Relaxed structures from a DFT study of the etch step *Ni + *OH + HCl(g) → *Ni-Cl + H2O(g) (HCl turning OH into H2O; once the site has reacted with 1 HCl) on bare NiO(100)

They can include metastable forms and reference structures, such as a clean host or a free molecule. Learned potentials proposed many of the starting structures, and made any amorphous part.

A slab (ClHNi48O48), relaxed in r2SCAN+rVV10 with the first 32 atoms held:
98
Lattice="11.7369 0 0 0 11.7369 0 0 0 22.5" pbc="T T F"
O 1.479 1.464 6
O 4.413 1.464 6
O 7.348 1.464 6
O 10.282 1.464 6
Ni 0.016 2.931 6.016
Ni 2.951 2.931 6.016
Ni 5.885 2.931 6.016
Ni 8.819 2.931 6.016
O 1.479 4.398 6
O 4.413 4.398 6
O 7.348 4.398 6
O 10.282 4.398 6
Ni 0.016 5.865 6.016
Ni 2.951 5.865 6.016
Ni 5.885 5.865 6.016
Ni 8.819 5.865 6.016
O 1.479 7.332 6
O 4.413 7.332 6
O 7.348 7.332 6
O 10.282 7.332 6
Ni 0.016 8.799 6.016
Ni 2.951 8.799 6.016
Ni 5.885 8.799 6.016
Ni 8.819 8.799 6.016
O 1.479 10.266 6
O 4.413 10.266 6
O 7.348 10.266 6
O 10.282 10.266 6
Ni 0.016 11.733 6.016
Ni 2.951 11.733 6.016
Ni 5.885 11.733 6.016
Ni 8.819 11.733 6.016
Ni 1.472 1.477 8.036
O 0.017 0.016 8.077
O 2.907 0.011 8.073
Ni 4.396 1.469 8.059
Ni 7.329 1.464 8.056
Ni 10.261 1.46 8.062
O 0.007 2.905 8.07
O 2.916 2.92 8.09
O 5.868 2.933 8.058
O 8.802 2.929 8.057
Ni 1.469 4.397 8.059
Ni 4.397 4.398 8.057
Ni 7.331 4.397 8.058
Ni 10.265 4.399 8.053
O 2.932 5.869 8.056
O 5.869 5.869 8.053
O 8.8 5.864 8.055
O 11.725 5.869 8.051
Ni 1.464 7.33 8.057
Ni 4.399 7.329 8.058
Ni 7.333 7.331 8.056
Ni 10.265 7.331 8.058
O 2.931 8.801 8.056
O 5.864 8.798 8.056
O 8.799 8.8 8.055
O 11.731 8.802 8.058
Ni 1.464 10.264 8.066
Ni 4.399 10.264 8.052
Ni 7.331 10.263 8.058
Ni 10.263 10.263 8.055
O 5.866 11.724 8.051
O 8.801 11.731 8.059
O 4.401 1.431 10.075
O 7.316 1.462 10.11
O 10.236 1.464 10.118
Ni 5.845 2.928 10.108
Ni 8.765 2.93 10.103
Ni 11.665 2.978 10.105
O 1.417 4.41 10.074
O 4.421 4.436 10.084
O 7.321 4.396 10.114
O 10.238 4.403 10.105
Ni 2.911 5.861 10.106
Ni 5.854 5.871 10.102
Ni 8.774 5.865 10.101
Ni 11.717 5.869 10.099
O 1.451 7.331 10.112
O 4.386 7.333 10.112
O 7.318 7.334 10.114
O 10.246 7.328 10.115
Ni 2.912 8.782 10.102
Ni 5.848 8.793 10.102
Ni 8.772 8.789 10.103
Ni 11.714 8.778 10.104
O 4.388 10.249 10.104
O 10.233 10.245 10.111
O 1.449 10.253 10.123
O 7.315 10.26 10.118
Ni 2.964 11.681 10.112
Ni 5.853 11.731 10.098
Ni 8.76 11.731 10.103
Ni 11.644 11.665 10.122
O 1.351 1.361 10.321
Ni 3.001 3.001 10.254
H 1.586 1.6 11.266
Cl 2.7 2.693 12.508

A slab (Cl2H2Ni48O48), relaxed in r2SCAN+rVV10 with the first 32 atoms held:
100
Lattice="11.7369 0 0 0 11.7369 0 0 0 22.5" pbc="T T F"
O 1.479 1.464 6
O 4.413 1.464 6
O 7.348 1.464 6
O 10.282 1.464 6
Ni 0.016 2.931 6.016
Ni 2.951 2.931 6.016
Ni 5.885 2.931 6.016
Ni 8.819 2.931 6.016
O 1.479 4.398 6
O 4.413 4.398 6
O 7.348 4.398 6
O 10.282 4.398 6
Ni 0.016 5.865 6.016
Ni 2.951 5.865 6.016
Ni 5.885 5.865 6.016
Ni 8.819 5.865 6.016
O 1.479 7.332 6
O 4.413 7.332 6
O 7.348 7.332 6
O 10.282 7.332 6
Ni 0.016 8.799 6.016
Ni 2.951 8.799 6.016
Ni 5.885 8.799 6.016
Ni 8.819 8.799 6.016
O 1.479 10.266 6
O 4.413 10.266 6
O 7.348 10.266 6
O 10.282 10.266 6
Ni 0.016 11.733 6.016
Ni 2.951 11.733 6.016
Ni 5.885 11.733 6.016
Ni 8.819 11.733 6.016
Ni 1.475 1.463 8.022
O 0.016 0.024 8.074
O 2.904 0.014 8.102
Ni 4.392 1.463 8.069
Ni 7.328 1.463 8.056
Ni 10.26 1.463 8.062
O 0.016 2.902 8.073
O 2.904 2.913 8.103
O 5.869 2.933 8.054
O 8.803 2.931 8.057
Ni 1.469 4.397 8.063
Ni 4.397 4.397 8.051
Ni 7.331 4.399 8.057
Ni 10.265 4.4 8.053
O 2.93 5.868 8.054
O 5.871 5.868 8.051
O 8.802 5.863 8.055
O 11.728 5.864 8.054
Ni 1.464 7.332 8.055
Ni 4.4 7.332 8.056
Ni 7.335 7.332 8.054
Ni 10.266 7.332 8.058
O 2.93 8.796 8.054
O 5.87 8.795 8.051
O 8.801 8.8 8.055
O 11.728 8.8 8.054
Ni 1.469 10.267 8.064
Ni 4.397 10.267 8.052
Ni 7.331 10.265 8.057
Ni 10.264 10.264 8.053
O 5.869 11.731 8.054
O 8.803 11.732 8.057
O 4.409 1.464 10.085
O 7.317 1.463 10.113
O 10.242 1.463 10.122
Ni 5.849 2.933 10.101
Ni 8.762 2.931 10.101
Ni 11.654 2.991 10.105
O 1.426 4.412 10.096
O 4.416 4.439 10.069
O 7.321 4.4 10.114
O 10.236 4.409 10.106
Ni 2.915 5.873 10.099
Ni 5.854 5.873 10.097
Ni 8.774 5.87 10.101
Ni 11.718 5.877 10.101
O 1.453 7.331 10.111
O 4.384 7.332 10.11
O 7.322 7.332 10.113
O 10.248 7.331 10.117
Ni 2.915 8.791 10.099
Ni 5.854 8.79 10.096
Ni 8.774 8.794 10.101
Ni 11.717 8.785 10.1
O 4.415 10.225 10.07
O 1.425 10.25 10.097
O 7.321 10.264 10.113
O 10.235 10.253 10.107
Ni 5.848 11.73 10.102
Ni 8.762 11.733 10.101
Ni 11.652 11.67 10.106
Ni 2.992 3.001 10.233
Ni 2.991 11.663 10.235
O 1.347 1.46 10.395
H 1.448 1.465 11.362
Cl 3.022 3.017 12.609
Cl 3.028 11.653 12.611
H 3.122 1.467 12.708

A slab (Cl2H2Ni48O48), relaxed in r2SCAN+rVV10 with the first 32 atoms held:
100
Lattice="11.7369 0 0 0 11.7369 0 0 0 22.5" pbc="T T F"
O 1.479 1.464 6
O 4.413 1.464 6
O 7.348 1.464 6
O 10.282 1.464 6
Ni 0.016 2.931 6.016
Ni 2.951 2.931 6.016
Ni 5.885 2.931 6.016
Ni 8.819 2.931 6.016
O 1.479 4.398 6
O 4.413 4.398 6
O 7.348 4.398 6
O 10.282 4.398 6
Ni 0.016 5.865 6.016
Ni 2.951 5.865 6.016
Ni 5.885 5.865 6.016
Ni 8.819 5.865 6.016
O 1.479 7.332 6
O 4.413 7.332 6
O 7.348 7.332 6
O 10.282 7.332 6
Ni 0.016 8.799 6.016
Ni 2.951 8.799 6.016
Ni 5.885 8.799 6.016
Ni 8.819 8.799 6.016
O 1.479 10.266 6
O 4.413 10.266 6
O 7.348 10.266 6
O 10.282 10.266 6
Ni 0.016 11.733 6.016
Ni 2.951 11.733 6.016
Ni 5.885 11.733 6.016
Ni 8.819 11.733 6.016
Ni 1.468 1.471 8.029
Ni 4.403 10.261 8.05
O 0.007 0.008 8.092
O 2.917 0.007 8.064
Ni 4.398 1.468 8.059
Ni 7.332 1.463 8.056
Ni 10.266 1.457 8.061
O 0.007 2.915 8.061
O 2.923 2.923 8.09
O 5.868 2.934 8.059
O 8.8 2.933 8.054
Ni 1.47 4.397 8.058
Ni 4.399 4.398 8.061
Ni 7.332 4.399 8.058
Ni 10.262 4.402 8.051
O 2.935 5.867 8.057
O 5.868 5.866 8.056
O 8.8 5.866 8.056
O 11.729 5.866 8.053
Ni 1.465 7.331 8.056
Ni 4.401 7.33 8.058
Ni 7.334 7.332 8.056
Ni 10.267 7.333 8.058
O 2.935 8.798 8.054
O 5.868 8.798 8.056
O 8.8 8.799 8.056
O 11.734 8.799 8.058
Ni 1.46 10.267 8.065
Ni 7.335 10.264 8.058
Ni 10.269 10.267 8.061
O 5.866 11.728 8.053
O 8.799 11.732 8.058
O 4.392 1.441 10.087
O 7.315 1.463 10.112
O 10.231 1.484 10.105
Ni 5.852 2.928 10.104
Ni 8.765 2.933 10.1
Ni 11.648 2.985 10.084
O 1.429 4.397 10.085
O 4.412 4.425 10.107
O 7.319 4.399 10.117
O 10.237 4.415 10.107
Ni 2.912 5.865 10.103
Ni 5.855 5.87 10.103
Ni 8.776 5.871 10.1
Ni 11.718 5.872 10.099
O 1.452 7.326 10.113
O 4.388 7.329 10.116
O 7.321 7.333 10.116
O 10.253 7.331 10.117
Ni 2.917 8.779 10.099
Ni 5.855 8.792 10.101
Ni 8.778 8.794 10.103
Ni 11.719 8.786 10.102
O 1.472 10.246 10.108
O 4.402 10.247 10.107
O 10.233 10.243 10.115
O 7.32 10.264 10.117
Ni 2.975 11.666 10.092
Ni 5.859 11.731 10.098
Ni 8.773 11.735 10.101
O 1.382 1.39 10.195
Ni 2.99 2.992 10.227
Ni 11.661 11.677 10.212
H 1.614 1.628 11.135
Cl 2.514 2.51 12.583
Cl 0.078 0.102 12.776
H 1.027 1.041 12.875

A slab (Cl2H2Ni48O48), relaxed in r2SCAN+rVV10 with the first 32 atoms held:
100
Lattice="11.7369 0 0 0 11.7369 0 0 0 22.5" pbc="T T F"
O 1.479 1.464 6
O 4.413 1.464 6
O 7.348 1.464 6
O 10.282 1.464 6
Ni 0.016 2.931 6.016
Ni 2.951 2.931 6.016
Ni 5.885 2.931 6.016
Ni 8.819 2.931 6.016
O 1.479 4.398 6
O 4.413 4.398 6
O 7.348 4.398 6
O 10.282 4.398 6
Ni 0.016 5.865 6.016
Ni 2.951 5.865 6.016
Ni 5.885 5.865 6.016
Ni 8.819 5.865 6.016
O 1.479 7.332 6
O 4.413 7.332 6
O 7.348 7.332 6
O 10.282 7.332 6
Ni 0.016 8.799 6.016
Ni 2.951 8.799 6.016
Ni 5.885 8.799 6.016
Ni 8.819 8.799 6.016
O 1.479 10.266 6
O 4.413 10.266 6
O 7.348 10.266 6
O 10.282 10.266 6
Ni 0.016 11.733 6.016
Ni 2.951 11.733 6.016
Ni 5.885 11.733 6.016
Ni 8.819 11.733 6.016
Ni 1.457 1.48 8.021
Ni 10.267 4.397 8.049
O 0.023 0.017 8.075
O 2.903 0.017 8.076
Ni 4.397 1.467 8.065
Ni 7.331 1.463 8.055
Ni 10.263 1.467 8.062
O 0.009 2.906 8.1
O 2.909 2.907 8.102
O 5.866 2.929 8.055
O 8.794 2.929 8.054
Ni 1.463 4.392 8.068
Ni 4.397 4.397 8.051
Ni 7.332 4.398 8.056
O 2.933 5.87 8.054
O 5.869 5.869 8.051
O 8.794 5.87 8.05
O 11.73 5.87 8.054
Ni 1.464 7.328 8.056
Ni 4.399 7.33 8.057
Ni 7.332 7.333 8.054
Ni 10.266 7.33 8.057
O 2.931 8.803 8.057
O 5.864 8.8 8.056
O 8.801 8.801 8.056
O 11.733 8.804 8.058
Ni 1.464 10.264 8.065
Ni 4.4 10.264 8.051
Ni 7.332 10.264 8.057
Ni 10.263 10.264 8.052
O 5.863 11.728 8.055
O 8.799 11.726 8.055
O 4.401 1.437 10.099
O 10.232 1.439 10.095
O 7.317 1.466 10.111
Ni 5.856 2.932 10.101
Ni 8.776 2.933 10.1
O 1.45 4.415 10.083
O 4.424 4.43 10.07
O 7.318 4.397 10.11
O 10.212 4.43 10.069
Ni 2.915 5.864 10.101
Ni 5.856 5.871 10.098
Ni 8.773 5.87 10.097
Ni 11.713 5.863 10.103
O 1.449 7.33 10.113
O 4.385 7.334 10.113
O 7.317 7.335 10.113
O 10.25 7.334 10.113
Ni 2.912 8.778 10.102
Ni 5.852 8.791 10.101
Ni 8.775 8.791 10.101
Ni 11.715 8.778 10.103
O 4.395 10.247 10.105
O 10.239 10.245 10.107
O 1.451 10.259 10.125
O 7.317 10.261 10.117
Ni 2.978 11.67 10.111
Ni 5.861 11.733 10.101
Ni 8.766 11.733 10.1
Ni 11.646 11.671 10.107
Ni 2.997 2.996 10.233
Ni 11.646 2.995 10.231
O 1.44 1.358 10.39
H 1.446 1.465 11.356
Cl 3.008 3.011 12.608
Cl 11.643 3.028 12.615
H 1.455 3.118 12.709

A slab (Cl2Ni48O47), relaxed in r2SCAN+rVV10 with the first 32 atoms held:
97
Lattice="11.7369 0 0 0 11.7369 0 0 0 22.5" pbc="T T F"
O 1.479 1.464 6
O 4.413 1.464 6
O 7.348 1.464 6
O 10.282 1.464 6
Ni 0.016 2.931 6.016
Ni 2.951 2.931 6.016
Ni 5.885 2.931 6.016
Ni 8.819 2.931 6.016
O 1.479 4.398 6
O 4.413 4.398 6
O 7.348 4.398 6
O 10.282 4.398 6
Ni 0.016 5.865 6.016
Ni 2.951 5.865 6.016
Ni 5.885 5.865 6.016
Ni 8.819 5.865 6.016
O 1.479 7.332 6
O 4.413 7.332 6
O 7.348 7.332 6
O 10.282 7.332 6
Ni 0.016 8.799 6.016
Ni 2.951 8.799 6.016
Ni 5.885 8.799 6.016
Ni 8.819 8.799 6.016
O 1.479 10.266 6
O 4.413 10.266 6
O 7.348 10.266 6
O 10.282 10.266 6
Ni 0.016 11.733 6.016
Ni 2.951 11.733 6.016
Ni 5.885 11.733 6.016
Ni 8.819 11.733 6.016
Ni 1.441 1.476 8.018
Ni 10.263 1.479 8.047
Ni 10.268 4.39 8.024
O 0.011 5.879 8.044
O 8.791 5.881 8.043
Ni 4.406 10.264 8.048
Ni 10.261 10.262 8.046
O 8.795 11.719 8.05
O 0.034 0.009 8.08
O 2.903 0.03 8.099
Ni 4.403 1.469 8.069
Ni 7.345 1.472 8.064
O 0.029 2.901 8.08
O 2.902 2.904 8.103
O 5.858 2.932 8.058
O 8.783 2.931 8.068
Ni 1.442 4.386 8.096
Ni 4.403 4.402 8.051
Ni 7.346 4.394 8.066
O 2.933 5.858 8.06
O 5.864 5.865 8.055
Ni 1.469 7.331 8.053
Ni 4.401 7.327 8.057
Ni 7.332 7.331 8.052
Ni 10.268 7.33 8.054
O 0 8.805 8.054
O 2.94 8.802 8.056
O 5.863 8.8 8.054
O 8.799 8.8 8.051
Ni 1.47 10.262 8.063
Ni 7.332 10.265 8.055
O 5.86 11.733 8.058
O 10.252 1.387 10.02
O 10.24 4.505 9.971
Ni 5.878 0.004 10.104
Ni 8.765 0.002 10.097
O 4.391 1.466 10.119
O 7.315 1.46 10.117
Ni 5.89 2.935 10.104
Ni 2.992 3.028 10.145
O 4.411 4.416 10.1
O 7.315 4.412 10.115
Ni 2.91 5.88 10.107
Ni 5.866 5.869 10.103
Ni 8.775 5.875 10.094
Ni 11.72 5.882 10.088
O 1.456 7.343 10.113
O 4.392 7.331 10.116
O 7.318 7.337 10.111
O 10.252 7.348 10.107
Ni 2.92 8.779 10.098
Ni 5.862 8.789 10.099
Ni 8.774 8.79 10.097
Ni 11.718 8.779 10.097
O 4.41 10.246 10.1
O 10.237 10.232 10.093
O 1.463 10.262 10.113
O 7.319 10.26 10.115
Ni 11.63 11.644 10.113
Ni 3.011 11.653 10.136
O 1.465 4.42 10.152
Ni 8.823 2.943 10.259
Ni 11.442 3.026 10.456
Cl 1.443 1.465 11.146
Cl 10.005 3.03 12.393

A slab (Cl2Ni48O47), relaxed in r2SCAN+rVV10 with the first 32 atoms held:
97
Lattice="11.7369 0 0 0 11.7369 0 0 0 22.5" pbc="T T F"
O 1.479 1.464 6
O 4.414 1.464 6
O 7.348 1.464 6
O 10.282 1.464 6
Ni 0.016 2.931 6.016
Ni 2.951 2.931 6.016
Ni 5.885 2.931 6.016
Ni 8.819 2.931 6.016
O 1.479 4.398 6
O 4.414 4.398 6
O 7.348 4.398 6
O 10.282 4.398 6
Ni 0.016 5.865 6.016
Ni 2.951 5.865 6.016
Ni 5.885 5.865 6.016
Ni 8.819 5.865 6.016
O 1.479 7.332 6
O 4.414 7.332 6
O 7.348 7.332 6
O 10.282 7.332 6
Ni 0.016 8.799 6.016
Ni 2.951 8.799 6.016
Ni 5.885 8.799 6.016
Ni 8.819 8.799 6.016
O 1.479 10.266 6
O 4.414 10.266 6
O 7.348 10.266 6
O 10.282 10.266 6
Ni 0.016 11.733 6.016
Ni 2.951 11.733 6.016
Ni 5.885 11.733 6.016
Ni 8.819 11.733 6.016
Ni 1.472 1.476 8.022
Ni 4.398 1.478 8.05
Ni 4.395 4.389 8.024
O 2.919 5.881 8.042
O 5.877 5.88 8.045
Ni 4.406 10.262 8.044
O 5.872 11.719 8.05
O 0.025 0.028 8.096
O 2.892 0.01 8.082
Ni 7.32 1.473 8.067
Ni 10.259 1.467 8.065
O 0.022 2.903 8.099
O 2.889 2.902 8.086
O 5.875 2.93 8.071
O 8.806 2.933 8.06
Ni 1.487 4.389 8.091
Ni 7.321 4.393 8.068
Ni 10.264 4.402 8.052
O 8.803 5.864 8.055
O 11.733 5.86 8.059
Ni 1.462 7.332 8.053
Ni 4.402 7.33 8.054
Ni 7.337 7.331 8.052
Ni 10.267 7.328 8.058
O 2.931 8.804 8.053
O 5.87 8.8 8.052
O 8.805 8.8 8.054
O 11.728 8.804 8.057
Ni 1.462 10.262 8.063
Ni 7.336 10.265 8.056
Ni 10.261 10.264 8.05
O 8.805 11.733 8.059
O 4.395 1.379 10.021
O 4.405 4.511 9.972
Ni 8.758 0.002 10.103
O 7.328 1.459 10.12
O 10.249 1.464 10.113
Ni 8.749 2.934 10.104
Ni 11.646 3.029 10.138
O 1.439 4.423 10.141
O 7.329 4.411 10.118
O 10.231 4.416 10.102
Ni 2.915 5.879 10.086
Ni 5.863 5.879 10.096
Ni 8.771 5.87 10.103
Ni 11.725 5.881 10.108
O 1.45 7.343 10.113
O 4.391 7.348 10.105
O 7.325 7.337 10.113
O 10.25 7.331 10.117
Ni 2.917 8.778 10.096
Ni 5.86 8.789 10.097
Ni 8.773 8.789 10.1
Ni 11.715 8.778 10.101
O 4.407 10.23 10.091
O 10.232 10.244 10.103
O 1.443 10.26 10.113
O 7.324 10.258 10.116
Ni 3.011 11.642 10.119
Ni 5.874 11.734 10.097
Ni 11.625 11.652 10.129
Ni 5.831 2.943 10.263
Ni 3.214 3.023 10.44
Cl 1.46 1.471 11.123
Cl 4.65 3.024 12.391

A slab (Cl2Ni48O47), relaxed in r2SCAN+rVV10 with the first 32 atoms held:
97
Lattice="11.7369 0 0 0 11.7369 0 0 0 22.5" pbc="T T F"
O 1.48 1.46 6
O 4.41 1.46 6
O 7.35 1.46 6
O 10.28 1.46 6
Ni 0.02 2.93 6.02
Ni 2.95 2.93 6.02
Ni 5.88 2.93 6.02
Ni 8.82 2.93 6.02
O 1.48 4.4 6
O 4.41 4.4 6
O 7.35 4.4 6
O 10.28 4.4 6
Ni 0.02 5.86 6.02
Ni 2.95 5.86 6.02
Ni 5.88 5.86 6.02
Ni 8.82 5.86 6.02
O 1.48 7.33 6
O 4.41 7.33 6
O 7.35 7.33 6
O 10.28 7.33 6
Ni 0.02 8.8 6.02
Ni 2.95 8.8 6.02
Ni 5.88 8.8 6.02
Ni 8.82 8.8 6.02
O 1.48 10.27 6
O 4.41 10.27 6
O 7.35 10.27 6
O 10.28 10.27 6
Ni 0.02 11.73 6.02
Ni 2.95 11.73 6.02
Ni 5.88 11.73 6.02
Ni 8.82 11.73 6.02
Ni 1.439 1.475 8.019
Ni 10.261 1.479 8.049
Ni 10.266 4.39 8.025
O 0.01 5.878 8.049
O 8.788 5.881 8.047
Ni 10.259 10.263 8.048
O 0.033 0.008 8.083
O 2.9 0.029 8.103
Ni 4.4 1.467 8.072
Ni 7.343 1.471 8.065
O 0.028 2.901 8.084
O 2.9 2.902 8.106
O 5.855 2.931 8.06
O 8.78 2.93 8.073
Ni 1.441 4.385 8.099
Ni 4.401 4.401 8.054
Ni 7.344 4.393 8.067
O 2.931 5.857 8.064
O 5.861 5.864 8.057
Ni 1.468 7.33 8.055
Ni 4.399 7.327 8.059
Ni 7.33 7.331 8.052
Ni 10.266 7.33 8.054
O -0.001 8.805 8.056
O 2.937 8.803 8.059
O 5.86 8.8 8.056
O 8.797 8.8 8.054
Ni 1.468 10.262 8.067
Ni 4.403 10.264 8.052
Ni 7.33 10.265 8.057
O 5.857 11.732 8.062
O 8.793 11.718 8.054
O 10.248 1.385 10.022
O 10.237 4.506 9.974
Ni 5.876 0.003 10.106
Ni 8.762 0.001 10.099
O 4.389 1.465 10.122
O 7.313 1.458 10.12
Ni 5.888 2.933 10.107
Ni 2.989 3.026 10.148
O 4.408 4.414 10.103
O 7.311 4.411 10.117
Ni 2.908 5.88 10.11
Ni 5.863 5.868 10.105
Ni 8.772 5.875 10.096
Ni 11.717 5.883 10.091
O 1.452 7.342 10.116
O 4.39 7.33 10.118
O 7.314 7.337 10.113
O 10.248 7.348 10.107
Ni 2.917 8.778 10.101
Ni 5.859 8.788 10.102
Ni 8.772 8.789 10.099
Ni 11.715 8.778 10.099
O 4.406 10.245 10.104
O 10.235 10.231 10.096
O 1.46 10.26 10.117
O 7.316 10.258 10.117
Ni 11.627 11.644 10.116
Ni 3.009 11.652 10.14
O 1.464 4.42 10.155
Ni 8.82 2.942 10.261
Ni 11.438 3.026 10.457
Cl 1.439 1.464 11.145
Cl 10.004 3.029 12.396

A slab (Cl2Ni48O47), relaxed in r2SCAN+rVV10 with the first 32 atoms held:
97
Lattice="11.7369 0 0 0 11.7369 0 0 0 22.5" pbc="T T F"
O 1.479 1.464 6
O 4.413 1.464 6
O 7.348 1.464 6
O 10.282 1.464 6
Ni 0.016 2.931 6.016
Ni 2.951 2.931 6.016
Ni 5.885 2.931 6.016
Ni 8.819 2.931 6.016
O 1.479 4.398 6
O 4.413 4.398 6
O 7.348 4.398 6
O 10.282 4.398 6
Ni 0.016 5.865 6.016
Ni 2.951 5.865 6.016
Ni 5.885 5.865 6.016
Ni 8.819 5.865 6.016
O 1.479 7.332 6
O 4.413 7.332 6
O 7.348 7.332 6
O 10.282 7.332 6
Ni 0.016 8.799 6.016
Ni 2.951 8.799 6.016
Ni 5.885 8.799 6.016
Ni 8.819 8.799 6.016
O 1.479 10.266 6
O 4.413 10.266 6
O 7.348 10.266 6
O 10.282 10.266 6
Ni 0.016 11.733 6.016
Ni 2.951 11.733 6.016
Ni 5.885 11.733 6.016
Ni 8.819 11.733 6.016
Ni 1.442 1.453 8.023
Ni 4.404 4.404 8.046
Ni 10.26 4.401 8.048
O 8.784 8.783 8.041
Ni 4.401 10.261 8.048
Ni 10.267 10.268 8.025
O 0.023 0.027 8.093
O 2.906 0.025 8.097
Ni 10.267 1.449 8.068
Ni 4.401 1.462 8.068
Ni 7.338 1.46 8.058
O 0.024 2.911 8.09
O 2.903 2.903 8.096
O 5.861 2.933 8.057
O 8.797 2.939 8.052
Ni 1.464 4.401 8.066
Ni 7.332 4.399 8.056
O 2.934 5.862 8.056
O 5.863 5.864 8.054
O 8.797 5.863 8.053
O 11.732 5.861 8.054
Ni 1.463 7.336 8.056
Ni 4.398 7.335 8.057
Ni 7.33 7.33 8.051
Ni 10.265 7.334 8.056
O 0.002 8.788 8.055
O 2.934 8.802 8.056
O 5.862 8.797 8.054
Ni 1.444 10.275 8.085
Ni 7.337 10.265 8.058
O 5.859 11.732 8.055
O 8.785 11.736 8.06
O 10.192 10.186 9.98
O 4.412 1.461 10.114
O 7.319 1.458 10.113
O 10.218 1.502 10.078
Ni 5.878 2.927 10.101
Ni 8.762 2.925 10.101
Ni 3.02 3.028 10.137
Ni 11.614 3.011 10.128
O 1.449 4.42 10.11
O 4.412 4.428 10.095
O 7.317 4.403 10.114
O 10.232 4.428 10.094
Ni 2.91 5.892 10.099
Ni 5.858 5.876 10.101
Ni 8.772 5.874 10.1
Ni 11.713 5.89 10.1
O 1.445 7.331 10.112
O 4.389 7.333 10.114
O 7.311 7.325 10.111
O 10.245 7.321 10.108
Ni 2.906 8.782 10.103
Ni 5.858 8.791 10.102
Ni 8.768 8.785 10.094
Ni 11.702 8.797 10.114
O 1.477 10.239 10.119
O 4.411 10.246 10.095
O 7.311 10.259 10.109
Ni 3 11.635 10.139
Ni 5.88 11.73 10.101
Ni 8.798 11.717 10.141
Ni 11.533 11.593 10.416
Cl 1.497 1.515 11.056
Cl 10.956 11.339 12.582
